Relaxed structures from a DFT study of one added water molecule (whole or as two hydroxyls) in amorphous Ga2O3

They can include metastable forms and reference structures, such as a clean host or a free molecule. Learned potentials proposed many of the starting structures, and made any amorphous part.

A periodic cell (Ga72H2O109), relaxed in r2SCAN:
183
Lattice="12.9577 0 0 0 12.9577 0 0 0 12.9577" pbc="T T T"
Ga 9.023 2.057 0.087
O 1.553 5.262 0.248
O 11.714 12.287 0.159
O 8.016 7.168 0.296
O 10.369 9.011 0.326
Ga 8.065 11.881 0.366
O 10.535 3.055 0.58
O 4.946 10.941 0.596
Ga 0.527 11.904 0.64
Ga 3.901 2.099 0.693
O 2.252 2.89 0.728
O 2.814 8.107 0.717
O 0.01 7.623 0.756
O 9.193 0.472 0.854
O 8.007 3.396 0.869
Ga 6.22 3.802 0.874
Ga 9.534 4.676 0.918
O 5.729 8.3 0.9
O 11.4 5.446 0.989
Ga 1.27 8.6 1.62
O 1.016 10.37 1.587
O 6.182 5.478 1.653
O 9.195 11.107 1.754
O 6.898 12.377 1.822
Ga 1.667 4.335 1.912
Ga 4.249 8.363 1.899
Ga 10.636 12.505 1.853
O 5.242 2.475 1.987
Ga 11.468 2.93 2.108
Ga 8.1 7.018 2.129
Ga 10.361 9.605 2.16
O 0.932 12.751 2.229
Ga 12.197 6.537 2.275
O 11.647 1.109 2.418
Ga 5.47 11.271 2.375
O 9.131 5.499 2.483
O 0.287 3.179 2.596
O 11.603 10.999 2.564
O 0.986 5.971 2.753
O 9.036 8.466 2.824
O 11.737 8.238 2.939
O 4.406 9.832 3.018
O 4.577 12.793 3.002
Ga 0.577 1.352 3.109
O 4.129 6.955 3.075
Ga 5.762 1.263 3.24
O 3.028 4.439 3.166
Ga 0.406 11.148 3.25
Ga 8.136 12.266 3.236
Ga 5.668 5.986 3.347
O 1.917 8.42 3.39
O 10.501 3.095 3.68
O 7.11 7.059 3.685
O 9.83 12.786 3.662
Ga 2.422 6.525 3.763
O 7.43 1.02 3.93
O 2.29 1.519 3.938
H 12.265 4.858 3.932
O 11.575 5.528 3.866
O 6.963 11.055 4.015
O 2.14 11.375 4.117
Ga 9.692 4.801 4.218
Ga 2.953 9.728 4.177
Ga 3.193 12.877 4.214
Ga 10.822 1.237 4.308
Ga 3.351 3.054 4.31
O 8.074 3.873 4.624
Ga 8.72 7.964 4.622
O 12.648 0.845 4.743
O 4.848 1.999 4.735
Ga 11.784 8.708 4.688
O 5.307 4.955 4.825
O 12.916 10.173 4.821
O 10.088 9.343 5.083
Ga 8.229 2.095 5.214
O 9.564 6.428 5.246
H 12.905 3.407 5.456
O 2.634 6.647 5.571
Ga 6.673 4.198 5.825
Ga 7.273 10.704 5.757
O 4.102 12.646 5.823
O 9.869 1.621 5.891
O 2.852 3.843 5.871
O 7.645 8.752 5.856
O 3.561 9.572 5.883
Ga 3.987 5.481 6.123
Ga 5.48 1.084 6.349
O 12.83 2.999 6.325
O 11.898 7.791 6.262
O 6.858 2.423 6.444
Ga 0.407 1.003 6.457
O 10.269 4.334 6.577
Ga 10.949 6.139 6.585
Ga 0.435 10.536 6.576
O 6.684 12.651 6.649
Ga 4.405 11.04 6.654
O 8.789 11.208 6.718
O 4.819 7.156 6.795
Ga 10.132 9.94 6.811
O 1.162 12.186 6.84
Ga 6.246 8.267 6.911
O 5.933 10.133 6.922
O 12.773 5.675 7.11
Ga 3.138 8.113 7.088
O 1.329 9.005 7.064
O 7.308 5.176 7.223
O 1.993 1.567 7.324
Ga 10.856 2.623 7.293
O 11.661 10.913 7.308
O 4.763 4.33 7.409
Ga 3.286 3.016 7.502
Ga 0.41 7.412 7.467
O 11.879 0.945 7.58
Ga 0.449 4.133 7.78
O 4.521 1.579 7.918
Ga 7.938 12.369 7.96
Ga 8.989 4.779 8.08
Ga 2.45 12.883 8.057
O 2.166 6.907 8.216
O 9.812 8.969 8.322
O 3.737 11.57 8.276
O 10.191 6.235 8.374
Ga 11.285 12.386 8.392
O 9.431 2.917 8.519
O 2.126 4.16 8.487
O 6.903 8.037 8.65
Ga 6.094 4.741 8.691
O 9.545 0.039 8.775
O 12.166 3.267 8.812
O 4.139 8.766 8.812
O 12.534 7.955 9.071
Ga 8.237 9.183 9.265
O 7.593 10.93 9.291
O 7.151 0.664 9.431
Ga 2.758 5.699 9.519
Ga 10.688 7.626 9.528
Ga 5.433 1.54 9.589
O 7.821 4.963 9.563
O 4.793 5.923 9.633
Ga 3.653 10.324 9.647
Ga 5.378 7.699 9.687
O 1.65 12.735 9.689
Ga 9.254 1.641 9.796
O 1.838 9.97 9.813
O 5.588 3.357 9.909
O 11.909 11.816 10.075
Ga 0.939 8.382 10.259
Ga 12.454 2.538 10.467
Ga 0.686 11.248 10.538
O 4.247 0.543 10.589
Ga 7.564 12.171 10.638
O 9.18 8.378 10.652
O 10.986 1.411 10.776
O 2.943 4.421 10.924
O 2.034 7.02 10.866
O 4.715 10.691 11.084
Ga 2.387 0.601 11.245
O 1.202 2.066 11.178
Ga 8.123 4.345 11.217
O 8.482 2.461 11.295
Ga 4.801 4.49 11.331
O 11.484 7.029 11.274
O 5.99 8.077 11.352
O 12.685 4.094 11.502
O 0.009 9.509 11.469
O 9.177 12.13 11.543
Ga 10.942 12.601 11.489
Ga 1.603 3.738 12.049
O 6.614 5.013 12.028
O 9.627 5.044 12.026
O 1.397 12.077 12.04
Ga 11.502 5.364 12.074
O 6.643 12.658 12.115
Ga 4.802 12.31 12.174
Ga 8.739 8.67 12.419
Ga 5.737 9.632 12.442
O 4.386 6.024 12.483
Ga 11.892 8.421 12.461
O 7.579 10.123 12.505
O 4.995 3.12 12.585
Ga 2.662 6.59 12.577
Ga 6.12 6.717 12.831
O 3.479 0.466 12.951

A periodic cell (Ga72H2O109), relaxed in HSE06:
183
Lattice="12.9577 0 0 0 12.9577 0 0 0 12.9577" pbc="T T T"
Ga 9.024 2.058 0.095
O 11.71 12.284 0.167
O 1.574 5.265 0.253
O 8.013 7.179 0.303
O 10.368 9.003 0.328
Ga 8.068 11.877 0.363
O 10.53 3.058 0.598
O 4.947 10.938 0.586
Ga 3.908 2.101 0.68
O 2.266 2.898 0.721
O 2.818 8.103 0.711
Ga 0.518 11.906 0.651
O 8.005 3.405 0.846
O 0.011 7.632 0.765
O 9.191 0.472 0.855
Ga 6.219 3.805 0.871
Ga 9.538 4.678 0.914
O 5.72 8.298 0.885
O 11.393 5.465 0.981
O 6.171 5.473 1.649
Ga 1.282 8.604 1.609
O 1.003 10.367 1.586
O 9.202 11.108 1.748
O 6.901 12.358 1.815
Ga 1.673 4.33 1.911
Ga 4.251 8.355 1.892
Ga 10.631 12.501 1.859
O 5.253 2.459 1.966
Ga 11.472 2.918 2.115
Ga 8.115 7.031 2.13
Ga 10.362 9.604 2.158
O 0.914 12.742 2.243
Ga 12.204 6.539 2.273
O 11.644 1.103 2.426
Ga 5.465 11.271 2.36
O 9.125 5.499 2.473
O 0.293 3.163 2.577
O 11.598 10.994 2.573
O 0.987 5.961 2.758
O 9.047 8.468 2.839
O 11.735 8.232 2.947
O 4.412 9.826 3.007
O 4.581 12.786 3
Ga 0.574 1.346 3.118
O 4.131 6.947 3.065
Ga 5.756 1.262 3.233
O 3.023 4.424 3.17
Ga 8.132 12.272 3.228
Ga 5.674 5.99 3.341
Ga 0.403 11.133 3.251
O 1.932 8.417 3.374
O 10.51 3.097 3.68
O 7.114 7.062 3.673
O 9.822 12.794 3.658
O 11.573 5.521 3.847
Ga 2.427 6.52 3.756
O 7.429 1.034 3.906
O 2.29 1.505 3.934
H 12.258 4.853 3.919
O 6.971 11.071 4.021
O 2.146 11.366 4.106
Ga 9.695 4.809 4.201
Ga 2.963 9.724 4.166
Ga 3.198 12.869 4.21
Ga 10.819 1.239 4.306
Ga 3.34 3.04 4.312
O 8.09 3.88 4.624
Ga 8.717 7.965 4.635
O 4.838 1.986 4.721
Ga 11.781 8.702 4.692
O 12.643 0.872 4.753
O 5.328 4.97 4.829
O 12.915 10.167 4.826
O 10.092 9.327 5.11
Ga 8.226 2.099 5.196
O 9.57 6.426 5.242
H 12.886 3.409 5.479
O 2.649 6.636 5.559
Ga 6.691 4.207 5.819
O 7.627 8.766 5.845
Ga 7.267 10.728 5.761
O 4.108 12.638 5.813
O 9.864 1.633 5.88
O 2.869 3.834 5.871
O 3.544 9.57 5.879
Ga 4.001 5.481 6.119
O 11.919 7.761 6.246
Ga 5.48 1.084 6.34
O 12.822 3.004 6.346
O 6.851 2.428 6.41
Ga 0.398 1.004 6.468
O 10.273 4.338 6.596
Ga 10.948 6.136 6.595
Ga 0.422 10.53 6.581
O 6.698 12.666 6.64
Ga 4.379 11.038 6.652
O 8.779 11.213 6.734
O 4.82 7.172 6.785
Ga 10.121 9.952 6.822
O 1.141 12.183 6.842
Ga 6.236 8.292 6.911
O 5.918 10.152 6.908
O 12.765 5.672 7.149
Ga 3.136 8.107 7.081
O 1.321 9.007 7.077
O 7.313 5.155 7.235
O 1.989 1.555 7.329
Ga 10.855 2.624 7.285
O 11.651 10.917 7.316
O 4.756 4.344 7.416
Ga 3.286 3.019 7.502
Ga 0.409 7.409 7.477
O 11.865 0.941 7.58
Ga 0.445 4.132 7.802
O 4.528 1.595 7.902
Ga 7.927 12.38 7.972
Ga 8.994 4.774 8.088
Ga 2.416 12.87 8.068
O 2.17 6.903 8.207
O 9.811 8.972 8.326
O 3.706 11.562 8.27
O 10.181 6.244 8.375
Ga 11.278 12.388 8.403
O 9.451 2.916 8.526
O 2.129 4.159 8.486
O 6.897 8.062 8.646
Ga 6.093 4.731 8.693
O 9.54 0.048 8.795
O 12.181 3.25 8.832
O 4.137 8.766 8.814
O 12.534 7.954 9.078
Ga 8.239 9.189 9.268
O 7.607 10.936 9.301
O 7.118 0.646 9.422
Ga 2.767 5.703 9.51
Ga 10.686 7.629 9.527
Ga 5.42 1.536 9.579
O 7.822 4.936 9.566
O 4.799 5.929 9.627
Ga 3.647 10.319 9.646
Ga 5.38 7.703 9.684
O 1.636 12.73 9.703
Ga 9.313 1.655 9.812
O 1.837 9.971 9.841
O 5.576 3.352 9.906
O 11.906 11.816 10.084
Ga 0.934 8.385 10.266
Ga 12.473 2.54 10.486
O 4.234 0.543 10.58
Ga 0.682 11.246 10.556
Ga 7.569 12.189 10.635
O 9.183 8.386 10.652
O 11.012 1.405 10.793
O 2.943 4.437 10.922
O 2.033 7.024 10.86
O 4.707 10.689 11.081
Ga 2.385 0.6 11.249
O 1.218 2.074 11.183
Ga 8.124 4.335 11.223
O 8.505 2.453 11.294
Ga 4.803 4.495 11.326
O 11.48 7.026 11.275
O 5.993 8.081 11.347
O 12.689 4.092 11.52
O -0.001 9.502 11.472
O 9.176 12.141 11.547
Ga 10.942 12.593 11.499
O 6.617 5.016 12.021
O 9.631 5.032 12.025
Ga 1.614 3.747 12.052
Ga 11.501 5.364 12.074
O 1.381 12.089 12.052
O 6.64 12.646 12.11
Ga 4.803 12.305 12.163
Ga 8.74 8.671 12.417
Ga 5.743 9.633 12.435
O 4.394 6.032 12.465
Ga 11.89 8.412 12.464
O 7.583 10.119 12.509
O 4.995 3.136 12.585
Ga 2.671 6.59 12.564
Ga 6.123 6.719 12.823
O 3.491 0.471 12.936

A periodic cell (Ga72H2O109), relaxed in r2SCAN:
183
Lattice="12.9577 0 0 0 12.9577 0 0 0 12.9577" pbc="T T T"
O 3.485 0.471 0.006
Ga 9.046 2.068 0.059
O 11.705 12.304 0.169
O 1.543 5.329 0.313
O 8.045 7.133 0.296
O 10.375 8.974 0.31
Ga 8.066 11.875 0.344
O 10.538 3.101 0.576
O 0.117 7.761 0.632
O 2.908 8.155 0.624
O 4.937 10.934 0.584
Ga 0.529 12.002 0.624
Ga 3.904 2.107 0.688
O 2.276 2.94 0.741
O 9.187 0.485 0.835
O 8.01 3.402 0.838
Ga 6.224 3.804 0.856
Ga 9.512 4.696 0.904
O 5.783 8.298 0.895
O 11.395 5.536 0.953
Ga 1.403 8.748 1.478
O 6.206 5.474 1.646
O 1.021 10.465 1.553
O 9.203 11.101 1.71
O 6.897 12.363 1.802
Ga 1.604 4.325 1.927
Ga 4.3 8.36 1.885
Ga 10.608 12.501 1.855
O 5.226 2.514 1.993
Ga 12.326 6.709 1.984
Ga 11.412 2.943 2.136
Ga 8.119 6.997 2.136
Ga 10.337 9.604 2.138
O 0.883 12.807 2.237
O 11.57 1.126 2.448
Ga 5.455 11.289 2.361
O 0.244 3.156 2.527
O 9.181 5.482 2.505
O 11.584 10.979 2.574
O 9.008 8.484 2.816
O 0.796 5.934 2.886
O 11.689 8.162 2.915
O 4.126 6.934 3.023
O 4.404 9.835 2.999
O 4.564 12.82 2.993
Ga 0.527 1.385 3.152
O 2.922 4.504 3.204
Ga 0.383 11.182 3.242
Ga 8.091 12.279 3.238
Ga 5.716 1.312 3.266
Ga 5.671 5.969 3.342
O 1.934 8.422 3.27
O 10.393 3.135 3.659
Ga 2.405 6.523 3.714
O 7.131 7.013 3.697
O 9.786 12.762 3.659
O 2.268 1.553 3.928
O 7.371 1.007 3.955
O 6.943 11.039 4.002
Ga 2.932 9.73 4.139
O 2.135 11.386 4.061
Ga 3.161 12.9 4.192
Ga 10.776 1.223 4.313
Ga 3.295 3.098 4.338
Ga 9.506 4.702 4.298
H 12.799 5.368 4.254
O 7.897 3.826 4.632
Ga 8.767 7.934 4.613
O 12.601 0.806 4.738
Ga 11.838 8.672 4.659
O 4.81 2.051 4.758
O 5.228 4.955 4.8
O 12.046 5.023 4.779
O 0.002 10.14 4.796
O 9.711 6.399 5.083
O 10.144 9.281 5.095
H 12.352 4.168 5.197
Ga 8.163 2.068 5.258
O 2.594 6.691 5.519
Ga 7.266 10.683 5.74
O 7.683 8.721 5.848
O 3.531 9.598 5.848
O 4.084 12.652 5.791
O 9.823 1.613 5.875
O 2.81 3.89 5.897
Ga 6.505 4.138 5.893
Ga 3.931 5.521 6.11
O 12.056 7.64 6.131
Ga 5.438 1.051 6.358
O 12.68 2.991 6.353
Ga 0.337 1.13 6.454
O 6.813 2.372 6.506
O 10.155 4.319 6.509
Ga 11.094 6.002 6.477
Ga 0.443 10.548 6.566
Ga 4.411 11.047 6.627
O 6.639 12.606 6.643
O 8.777 11.214 6.695
O 4.797 7.17 6.761
Ga 10.118 9.947 6.794
O 1.131 12.214 6.798
Ga 6.265 8.229 6.884
O 5.917 10.089 6.873
Ga 3.139 8.162 7.083
O 1.335 9.023 7.097
Ga 10.911 2.638 7.242
O 7.281 5.18 7.189
O 1.98 1.589 7.288
O 4.805 4.319 7.339
O 11.655 10.89 7.292
O 12.759 5.643 7.399
Ga 3.282 3.018 7.498
Ga 0.445 7.381 7.472
O 11.836 0.905 7.6
Ga 0.449 4.004 7.769
O 4.486 1.572 7.917
Ga 8.984 4.795 8.024
Ga 7.908 12.365 7.956
Ga 2.404 12.887 8.007
O 2.212 6.896 8.175
O 3.725 11.589 8.24
O 10.183 6.247 8.273
O 9.804 8.976 8.303
Ga 11.261 12.355 8.387
O 9.473 2.927 8.487
O 2.143 4.129 8.509
O 6.897 8.022 8.634
Ga 6.095 4.752 8.682
O 9.517 0.022 8.805
O 4.141 8.786 8.797
O 12.175 3.24 8.908
O 12.535 8.023 9.033
Ga 8.233 9.17 9.259
O 7.584 10.914 9.281
O 7.087 0.624 9.399
Ga 10.698 7.606 9.439
O 7.826 4.951 9.53
Ga 2.734 5.689 9.499
Ga 5.417 1.533 9.573
O 4.783 5.92 9.609
Ga 3.671 10.356 9.625
Ga 5.366 7.701 9.67
O 1.641 12.768 9.664
Ga 9.356 1.673 9.776
O 1.861 10.006 9.813
O 5.551 3.361 9.883
O 11.895 11.813 10.076
Ga 0.948 8.42 10.22
Ga 12.481 2.522 10.525
Ga 0.69 11.284 10.511
O 4.241 0.546 10.598
O 9.184 8.356 10.633
Ga 7.566 12.18 10.616
O 10.996 1.404 10.834
O 2.022 7.037 10.839
O 2.92 4.481 10.969
O 4.73 10.702 11.069
Ga 2.401 0.617 11.226
O 1.229 2.08 11.224
Ga 8.128 4.335 11.183
O 11.502 7.03 11.221
O 8.502 2.457 11.259
Ga 4.801 4.491 11.318
O 5.981 8.069 11.34
O 0.013 9.555 11.424
O 9.169 12.091 11.545
Ga 10.926 12.58 11.494
O 12.692 4.082 11.581
O 6.622 5.009 12
O 9.624 5.049 12.006
Ga 11.485 5.371 12.028
O 1.396 12.114 12.02
Ga 1.598 3.769 12.087
O 6.648 12.65 12.104
Ga 4.806 12.316 12.171
Ga 11.871 8.468 12.357
Ga 8.734 8.646 12.398
Ga 5.743 9.632 12.426
O 4.406 6.017 12.487
Ga 2.686 6.59 12.534
O 7.581 10.1 12.494
O 5.004 3.114 12.569
Ga 6.141 6.712 12.82

A periodic cell (Ga72H2O109), relaxed in HSE06:
183
Lattice="12.9577 0 0 0 12.9577 0 0 0 12.9577" pbc="T T T"
Ga 9.045 2.066 0.062
O 11.699 12.3 0.175
O 1.565 5.33 0.318
O 8.039 7.147 0.302
O 10.374 8.969 0.311
Ga 8.067 11.87 0.339
O 10.53 3.098 0.589
O 0.112 7.762 0.646
O 2.905 8.147 0.624
O 4.938 10.932 0.571
Ga 0.518 11.994 0.634
Ga 3.912 2.107 0.673
O 2.292 2.947 0.734
O 9.183 0.483 0.832
O 8.005 3.403 0.82
Ga 6.221 3.804 0.853
Ga 9.509 4.687 0.908
O 5.769 8.295 0.879
O 11.401 5.53 0.966
Ga 1.406 8.742 1.477
O 6.194 5.467 1.641
O 1.008 10.455 1.554
O 9.207 11.103 1.704
O 6.898 12.344 1.794
Ga 1.613 4.32 1.925
Ga 4.299 8.351 1.879
Ga 10.603 12.5 1.857
O 5.235 2.496 1.972
Ga 12.332 6.703 1.996
Ga 11.425 2.941 2.132
Ga 8.134 7.01 2.135
Ga 10.336 9.606 2.134
Ga 5.45 11.286 2.345
O 0.863 12.792 2.25
O 11.569 1.127 2.45
O 0.257 3.139 2.505
O 9.175 5.484 2.496
O 11.579 10.975 2.578
O 9.022 8.486 2.827
O 0.802 5.924 2.891
O 11.693 8.152 2.927
O 4.128 6.925 3.016
O 4.408 9.828 2.987
O 4.566 12.81 2.987
Ga 0.527 1.377 3.155
O 2.921 4.49 3.208
Ga 0.38 11.165 3.243
Ga 8.089 12.284 3.229
Ga 5.71 1.305 3.254
Ga 5.679 5.973 3.335
O 1.947 8.415 3.262
O 10.409 3.151 3.65
O 9.781 12.775 3.65
Ga 2.412 6.513 3.714
O 7.134 7.021 3.68
O 7.371 1.018 3.928
O 2.27 1.537 3.923
O 6.952 11.054 4.006
Ga 2.942 9.725 4.128
O 2.14 11.374 4.054
Ga 3.166 12.889 4.187
Ga 10.775 1.232 4.303
Ga 3.288 3.081 4.336
Ga 9.512 4.71 4.286
H 12.805 5.363 4.26
O 7.912 3.833 4.632
Ga 8.761 7.938 4.622
O 12.597 0.842 4.745
O 4.801 2.032 4.74
Ga 11.831 8.665 4.667
O 5.252 4.968 4.802
O 12.063 5.021 4.795
O 12.951 10.136 4.8
O 9.711 6.399 5.078
O 10.144 9.268 5.12
Ga 8.158 2.071 5.237
H 12.368 4.176 5.221
O 2.613 6.679 5.514
Ga 7.259 10.71 5.744
O 7.661 8.735 5.835
O 3.516 9.59 5.843
O 4.093 12.64 5.78
O 9.819 1.631 5.854
O 2.832 3.879 5.891
Ga 6.523 4.146 5.89
Ga 3.951 5.517 6.104
O 12.063 7.628 6.13
Ga 5.438 1.048 6.348
O 12.677 3.003 6.377
Ga 0.327 1.142 6.463
O 6.806 2.376 6.473
O 10.156 4.329 6.518
Ga 11.093 6.003 6.484
Ga 0.427 10.544 6.569
Ga 4.379 11.04 6.625
O 6.662 12.624 6.63
O 8.77 11.213 6.711
O 4.799 7.182 6.758
Ga 10.109 9.952 6.805
O 1.109 12.212 6.801
Ga 6.253 8.258 6.884
O 5.902 10.112 6.86
Ga 3.131 8.15 7.075
O 1.324 9.025 7.103
Ga 10.905 2.644 7.225
O 7.287 5.162 7.203
O 1.975 1.579 7.296
O 4.805 4.328 7.34
O 11.644 10.894 7.302
O 12.749 5.649 7.421
Ga 3.28 3.018 7.494
Ga 0.434 7.385 7.486
O 11.82 0.907 7.594
Ga 0.439 4.014 7.794
O 4.493 1.586 7.9
Ga 8.99 4.795 8.033
Ga 7.903 12.374 7.965
Ga 2.368 12.875 8.018
O 2.206 6.899 8.174
O 3.692 11.581 8.233
O 10.178 6.251 8.278
O 9.802 8.975 8.309
Ga 11.255 12.361 8.395
O 9.497 2.932 8.489
O 2.147 4.136 8.499
O 6.889 8.049 8.63
Ga 6.095 4.743 8.684
O 9.513 0.037 8.821
O 4.137 8.786 8.796
O 12.193 3.229 8.933
O 12.532 8.019 9.049
Ga 8.235 9.176 9.261
O 7.601 10.921 9.289
O 7.055 0.607 9.389
Ga 10.693 7.605 9.443
O 7.828 4.928 9.534
Ga 2.74 5.694 9.492
Ga 5.403 1.53 9.562
O 4.787 5.925 9.601
Ga 3.662 10.351 9.623
Ga 5.366 7.705 9.664
O 1.629 12.761 9.679
Ga 9.411 1.691 9.786
O 1.857 10.005 9.839
O 5.54 3.358 9.88
O 11.892 11.815 10.081
Ga 0.944 8.421 10.23
Ga 12.5 2.525 10.547
Ga 0.683 11.281 10.529
O 4.23 0.546 10.588
O 9.185 8.361 10.633
Ga 7.573 12.197 10.611
O 11.021 1.399 10.848
O 2.021 7.041 10.838
O 2.92 4.492 10.964
O 4.72 10.698 11.063
Ga 2.398 0.615 11.231
O 1.246 2.087 11.23
Ga 8.133 4.334 11.192
O 11.496 7.023 11.233
O 8.529 2.457 11.256
Ga 4.802 4.494 11.313
O 5.981 8.072 11.332
O 0.003 9.547 11.43
O 9.168 12.101 11.547
Ga 10.926 12.575 11.501
O 12.697 4.081 11.605
O 6.625 5.013 11.995
O 9.628 5.044 12.018
Ga 11.487 5.368 12.045
O 1.379 12.124 12.032
Ga 1.61 3.776 12.089
O 6.646 12.639 12.098
Ga 4.808 12.309 12.157
Ga 11.869 8.457 12.365
Ga 8.735 8.648 12.396
Ga 5.746 9.632 12.418
O 4.412 6.023 12.468
Ga 2.693 6.59 12.524
O 7.583 10.097 12.497
O 5.004 3.127 12.566
Ga 6.143 6.714 12.812
O 3.497 0.474 12.947
